Relaxed crystal structures

BaPbZr2S6 (P21/m), relaxed in r2SCAN+rVV10:
{"group": "P2_1/m", "cell": {"a": 7.09, "b": 9.938, "c": 6.844, "beta": 90.14}, "sites": [["Ba", "2e", 0.0612, 0.25, 0.9843], ["Pb", "2e", 0.5609, 0.25, 0.5098], ["Zr", "2c", 0, 0, 0.5], ["Zr", "2b", 0.5, 0, 0], ["S", "2e", 0.503, 0.25, 0.096], ["S", "2e", 0.972, 0.25, 0.4289], ["S", "4f", 0.305, 0.05, 0.6932], ["S", "4f", 0.7984, 0.0326, 0.8018]]}

BaZrSeS2 (Pnma), relaxed in r2SCAN+rVV10:
{"group": "Pnma", "cell": {"a": 7.025, "b": 10.551, "c": 6.984}, "sites": [["Ba", "4c", 0.0397, 0.25, 0.9754], ["Zr", "4b", 0, 0, 0.5], ["Se", "4c", 0.5045, 0.25, 0.0572], ["S", "8d", 0.2987, 0.0259, 0.7017]]}

BaZrSeS2 (P4/mbm), relaxed in r2SCAN+rVV10:
{"group": "P4/mbm", "cell": {"a": 6.923, "c": 5.377}, "sites": [["Ba", "2c", 0, 0.5, 0.5], ["Zr", "2a", 0, 0, 0], ["Se", "2b", 0, 0, 0.5], ["S", "4g", 0.3138, 0.8138, 0]]}

Ba2Zr2SeS5 (Pmc21), relaxed in r2SCAN+rVV10:
{"group": "Pmc2_1", "cell": {"a": 10.256, "b": 7.004, "c": 7.081}, "sites": [["Ba", "2a", 0, 0.7248, 0.045], ["Ba", "2b", 0.5, 0.761, 0.9565], ["Zr", "4c", 0.2575, 0.2512, -0.0057], ["Se", "2a", 0, 0.8112, 0.5095], ["S", "2b", 0.5, 0.6873, 0.5106], ["S", "4c", 0.2248, 0.4564, 0.2962], ["S", "4c", 0.2856, 0.041, 0.7114]]}

Ba4Zr3TiS12 (P21/c), relaxed in r2SCAN+rVV10:
{"group": "P2_1/n", "cell": {"a": 9.896, "b": 9.904, "c": 9.884, "beta": 90.27}, "sites": [["Ba", "4e", 0.2656, 0.2483, 0.2274], ["Ba", "4e", 0.2758, 0.2514, 0.7329], ["Ti", "2a", 0, 0, 0], ["Zr", "2d", 0, 0, 0.5], ["Zr", "2c", 0.5, 0, 0.5], ["Zr", "2b", 0.5, 0, 0], ["S", "4e", 0.0285, 0.2499, 0.5312], ["S", "4e", 0.9706, 0.2439, 0.9726], ["S", "4e", 0.2444, 0.0302, 0.965], ["S", "4e", 0.7502, 0.0303, 0.4642], ["S", "4e", 0.0343, 0.0291, 0.2433], ["S", "4e", 0.5366, 0.0313, 0.7498]]}

Ba2ZrTiS6 (Pc), relaxed in r2SCAN+rVV10:
{"group": "Pn", "cell": {"a": 6.922, "b": 6.914, "c": 9.832, "beta": 90.09}, "sites": [["Ba", "2a", 0.5, 0.7817, 0.2525], ["Ba", "2a", 0.5124, 0.7168, 0.7517], ["Ti", "2a", 0.0038, 0.761, 0.0122], ["Zr", "2a", 0.0095, 0.7412, 0.5108], ["S", "2a", 0.9554, 0.752, 0.248], ["S", "2a", 0.0575, 0.7508, 0.7592], ["S", "2a", 0.2211, 0.0262, 0.0273], ["S", "2a", 0.794, 0.4751, 0.9749], ["S", "2a", 0.2786, 0.5368, 0.0275], ["S", "2a", 0.73, 0.9636, 0.9743]]}

Ba2ZrTiS6 (Pc), relaxed in r2SCAN:
{"group": "Pn", "cell": {"a": 6.937, "b": 6.945, "c": 9.884, "beta": 90.09}, "sites": [["Ba", "2a", 0.5, 0.7827, 0.2525], ["Ba", "2a", 0.5139, 0.7154, 0.7517], ["Ti", "2a", 0.0041, 0.7631, 0.0144], ["Zr", "2a", 0.011, 0.7396, 0.5127], ["S", "2a", 0.9568, 0.7518, 0.248], ["S", "2a", 0.0578, 0.7515, 0.7589], ["S", "2a", 0.2215, 0.0264, 0.0269], ["S", "2a", 0.7953, 0.4746, 0.9749], ["S", "2a", 0.2797, 0.5368, 0.027], ["S", "2a", 0.7301, 0.963, 0.9744]]}

Sr2ZrTiS6 (P21/c), relaxed in r2SCAN+rVV10:
{"group": "P2_1/n", "cell": {"a": 6.639, "b": 6.978, "c": 9.598, "beta": 90.27}, "sites": [["Sr", "4e", 0.4772, 0.0774, 0.2512], ["Ti", "2a", 0, 0, 0], ["Zr", "2d", 0, 0, 0.5], ["S", "4e", 0.9121, 0.9884, 0.2434], ["S", "4e", 0.1882, 0.2966, 0.0449], ["S", "4e", 0.3, 0.808, 0.0445]]}

Ba2ZrTiS6 (P21/c), relaxed in r2SCAN+rVV10:
{"group": "P2_1/c", "cell": {"a": 7.627, "b": 14.254, "c": 8.609, "beta": 90}, "sites": [["Ba", "4e", 0.1238, 0.8264, 0.432], ["Ba", "4e", 0.6262, 0.8288, 0.4315], ["Ti", "4e", 0.1205, 0.0601, 0.165], ["Zr", "4e", 0.6263, 0.061, 0.1576], ["S", "4e", 0.1254, 0.2049, 0.2787], ["S", "4e", 0.6241, 0.2139, 0.2863], ["S", "4e", 0.1168, 0.4982, 0.1742], ["S", "4e", 0.6329, 0.4962, 0.1766], ["S", "4e", 0.113, 0.8989, 0.024], ["S", "4e", 0.6358, 0.8956, 0.0221]]}

Ba2ZrTiS6 (Cm), relaxed in r2SCAN+rVV10:
{"group": "Cm", "cell": {"a": 11.843, "b": 6.805, "c": 6.065, "beta": 96.24}, "sites": [["Ba", "2a", 0.335, 0, 0.27], ["Ba", "2a", 0.6531, 0, 0.7992], ["Ti", "2a", -0.021, 0, -0.0007], ["Zr", "2a", 1.0123, 0, 0.5075], ["S", "2a", 0.8318, 0, 0.2321], ["S", "4b", 0.0831, 0.2549, 0.2749], ["S", "2a", 0.1621, 0, 0.8305], ["S", "4b", 0.9087, 0.2487, 0.7582]]}
